Relaxed structures from a DFT study of a vacancy of N next to interstitial H in Si3N4 (P63/m)

They can include metastable forms, forms that only their symmetry keeps from distorting, and reference structures, such as a clean host or a free molecule. Many lattices were held, and may come from another functional. Learned potentials proposed many of the starting structures, and made any amorphous part.

A supercell with the defect (1 H, 47 N and 36 Si atoms, charge +2), relaxed in HSE06:
84
Lattice="3.8027 -6.5865 -5.8122 3.8027 6.5865 -5.8122 7.6055 0 5.8122" pbc="T T T"
N 6.23 -1.969 -9.453
N 9.998 -0.186 -9.453
N 6.586 2.183 -9.441
Si 5.396 -1.521 -7.996
Si 9.905 -1.039 -7.995
Si 7.391 2.678 -7.99
Si 7.812 -2.68 -6.53
N 6.24 -1.969 -6.549
N 10.003 -0.187 -6.536
Si 5.195 1.145 -6.546
Si 9.824 1.556 -6.542
N 6.591 2.178 -6.53
N 11.409 -2.202 -5.191
N 5.172 -4.613 -5.084
Si 3.589 -3.908 -5.083
N 3.805 -2.2 -5.083
N 8.632 -2.184 -5.09
Si 5.394 -1.535 -5.094
Si 12.996 -1.508 -5.087
Si 10.026 -1.166 -5.093
N 5.187 0.189 -5.101
N 12.814 0.211 -5.087
N 8.99 1.973 -5.08
Si 7.406 2.662 -5.087
N 4.82 4.407 -5.086
Si 6.218 5.43 -5.086
N 7.591 4.377 -4.982
Si 5.106 1.115 -3.66
Si 9.86 1.496 -3.665
N 6.577 2.092 -3.652
Si 6.015 -5.028 -3.638
N 7.607 -4.374 -3.633
N 10.394 -4.399 -3.649
Si 7.819 -2.659 -3.628
N 6.231 -1.967 -3.635
N 2.415 -0.203 -3.628
N 10.014 -0.219 -3.645
Si 12.805 1.152 -3.627
N 3.785 2.199 -3.632
N 11.419 2.196 -3.624
Si 4.005 3.908 -3.644
N 10.02 4.606 -3.621
N 5.178 -4.609 -2.179
Si 11.194 -3.908 -2.181
N 3.801 -2.193 -2.153
N 8.619 -2.154 -2.175
N 11.414 -2.197 -2.205
Si 5.395 -1.538 -2.179
Si 2.424 -1.151 -2.176
Si 10.038 -1.161 -2.18
N 5.242 0.207 -2.179
N 12.825 0.202 -2.182
N 8.993 1.905 -2.181
Si 7.343 2.022 -2.181
N 4.858 4.392 -2.182
H 7.643 4.698 -2.18
Si 9.349 5.186 -2.177
Si 8.988 -5.396 -0.705
N 7.607 -4.371 -0.722
N 10.388 -4.396 -0.726
Si 7.817 -2.654 -0.72
N 6.217 -1.971 -0.713
N 2.412 -0.206 -0.72
N 10.01 -0.216 -0.724
Si 5.106 1.118 -0.704
Si 2.19 1.519 -0.724
Si 9.858 1.495 -0.694
N 6.578 2.095 -0.709
N 3.785 2.197 -0.732
N 11.419 2.195 -0.734
Si 11.635 3.901 -0.729
N 10.026 4.611 -0.734
N 8.618 -2.159 0.736
Si 5.377 -1.528 0.735
Si 10.037 -1.159 0.733
N 5.177 0.192 0.746
N 8.988 1.966 0.722
Si 7.415 2.67 0.723
Si 7.834 -2.682 2.182
Si 5.181 1.187 2.168
Si 9.8 1.514 2.19
N 8.618 -2.162 3.635
N 5.226 0.252 3.637
N 8.967 1.96 3.635

A supercell with the defect (1 H, 47 N and 36 Si atoms, charge +2), relaxed in PBEsol:
84
Lattice="3.8027 -6.5865 -5.8122 3.8027 6.5865 -5.8122 7.6055 0 5.8122" pbc="T T T"
N 10.01 -0.177 -9.451
N 6.241 -1.978 -9.449
N 6.57 2.186 -9.441
Si 5.402 -1.534 -7.995
Si 9.931 -1.043 -7.994
Si 7.377 2.682 -7.991
Si 7.83 -2.682 -6.531
N 6.252 -1.978 -6.549
N 10.014 -0.177 -6.535
Si 5.186 1.135 -6.549
Si 9.818 1.567 -6.545
N 6.575 2.18 -6.533
N 11.41 -2.199 -5.19
N 5.161 -4.608 -5.084
Si 3.572 -3.907 -5.083
N 3.805 -2.2 -5.085
N 8.649 -2.184 -5.09
Si 5.402 -1.548 -5.094
Si 13.004 -1.523 -5.084
Si 10.036 -1.151 -5.09
N 5.183 0.176 -5.105
N 12.81 0.197 -5.086
N 8.98 1.982 -5.084
Si 7.391 2.666 -5.09
N 4.833 4.414 -5.088
Si 6.23 5.443 -5.086
N 7.592 4.378 -4.977
Si 5.096 1.105 -3.663
Si 9.851 1.516 -3.665
N 6.557 2.099 -3.66
Si 6.009 -5.018 -3.637
N 7.607 -4.376 -3.634
N 10.378 -4.403 -3.644
Si 7.836 -2.663 -3.629
N 6.241 -1.979 -3.636
N 2.428 -0.187 -3.627
N 10.014 -0.202 -3.642
Si 12.795 1.141 -3.628
N 3.784 2.202 -3.633
N 11.419 2.197 -3.625
Si 4.023 3.908 -3.644
N 10.027 4.588 -3.622
N 5.168 -4.601 -2.181
Si 11.177 -3.906 -2.18
N 3.804 -2.189 -2.152
N 8.632 -2.151 -2.175
N 11.413 -2.196 -2.205
Si 5.407 -1.549 -2.179
Si 2.435 -1.137 -2.176
Si 10.046 -1.146 -2.179
N 5.256 0.2 -2.18
N 12.82 0.19 -2.183
N 8.984 1.934 -2.181
Si 7.322 2.025 -2.181
N 4.877 4.387 -2.183
H 7.643 4.656 -2.177
Si 9.336 5.153 -2.176
Si 8.977 -5.414 -0.706
N 7.608 -4.372 -0.723
N 10.373 -4.4 -0.726
Si 7.833 -2.656 -0.72
N 6.227 -1.984 -0.713
N 2.425 -0.192 -0.72
N 10.012 -0.198 -0.725
Si 5.096 1.108 -0.702
Si 2.183 1.533 -0.725
Si 9.849 1.515 -0.695
N 6.557 2.104 -0.701
N 3.783 2.198 -0.733
N 11.419 2.197 -0.736
Si 11.65 3.902 -0.731
N 10.032 4.594 -0.73
N 8.63 -2.151 0.736
Si 5.386 -1.543 0.735
Si 10.047 -1.143 0.733
N 5.175 0.177 0.746
N 8.977 1.979 0.723
Si 7.396 2.675 0.727
Si 7.849 -2.682 2.182
Si 5.171 1.169 2.17
Si 9.793 1.531 2.189
N 8.63 -2.152 3.634
N 5.212 0.228 3.637
N 8.956 1.97 3.635

A supercell with the defect (1 H, 47 N and 36 Si atoms, charge +2), relaxed in RPBE:
84
Lattice="3.8027 -6.5865 -5.8122 3.8027 6.5865 -5.8122 7.6055 0 5.8122" pbc="T T T"
N 10.009 -0.18 -9.45
N 6.243 -1.973 -9.449
N 6.574 2.184 -9.441
Si 5.403 -1.53 -7.995
Si 9.938 -1.048 -7.994
Si 7.38 2.681 -7.991
Si 7.83 -2.68 -6.532
N 6.254 -1.972 -6.55
N 10.014 -0.181 -6.536
Si 5.189 1.137 -6.549
Si 9.819 1.562 -6.545
N 6.579 2.178 -6.532
N 11.41 -2.2 -5.191
N 5.161 -4.615 -5.084
Si 3.576 -3.909 -5.083
N 3.805 -2.2 -5.087
N 8.645 -2.181 -5.09
Si 5.402 -1.545 -5.095
Si 13.004 -1.52 -5.083
Si 10.034 -1.153 -5.09
N 5.188 0.179 -5.105
N 12.816 0.2 -5.086
N 8.979 1.975 -5.084
Si 7.395 2.665 -5.089
N 4.826 4.42 -5.09
Si 6.227 5.441 -5.086
N 7.591 4.377 -4.974
Si 5.099 1.108 -3.665
Si 9.851 1.513 -3.665
N 6.56 2.101 -3.66
Si 6.01 -5.022 -3.637
N 7.608 -4.376 -3.634
N 10.382 -4.405 -3.644
Si 7.833 -2.661 -3.628
N 6.241 -1.974 -3.636
N 2.425 -0.19 -3.627
N 10.011 -0.205 -3.642
Si 12.798 1.143 -3.628
N 3.784 2.202 -3.633
N 11.419 2.198 -3.624
Si 4.023 3.91 -3.643
N 10.021 4.588 -3.62
N 5.168 -4.607 -2.181
Si 11.18 -3.907 -2.18
N 3.804 -2.188 -2.152
N 11.414 -2.196 -2.206
N 8.627 -2.148 -2.175
Si 5.407 -1.547 -2.179
Si 2.432 -1.139 -2.176
Si 10.044 -1.148 -2.179
N 5.268 0.204 -2.18
N 12.825 0.193 -2.184
N 8.982 1.933 -2.181
Si 7.32 1.999 -2.181
N 4.882 4.385 -2.184
H 7.645 4.671 -2.177
Si 9.326 5.153 -2.176
Si 8.98 -5.413 -0.706
N 7.608 -4.372 -0.722
N 10.377 -4.402 -0.726
Si 7.83 -2.655 -0.72
N 6.226 -1.98 -0.712
N 2.423 -0.194 -0.72
N 10.008 -0.2 -0.725
Si 5.1 1.111 -0.7
Si 2.184 1.529 -0.724
Si 9.849 1.513 -0.695
N 6.56 2.106 -0.701
N 3.783 2.199 -0.733
N 11.419 2.198 -0.737
Si 11.644 3.906 -0.732
N 10.026 4.595 -0.731
N 8.623 -2.146 0.737
Si 5.384 -1.541 0.735
Si 10.044 -1.145 0.733
N 5.181 0.179 0.746
N 8.976 1.973 0.723
Si 7.4 2.674 0.727
Si 7.843 -2.678 2.182
Si 5.174 1.171 2.171
Si 9.793 1.527 2.189
N 8.623 -2.147 3.634
N 5.214 0.229 3.637
N 8.955 1.964 3.635
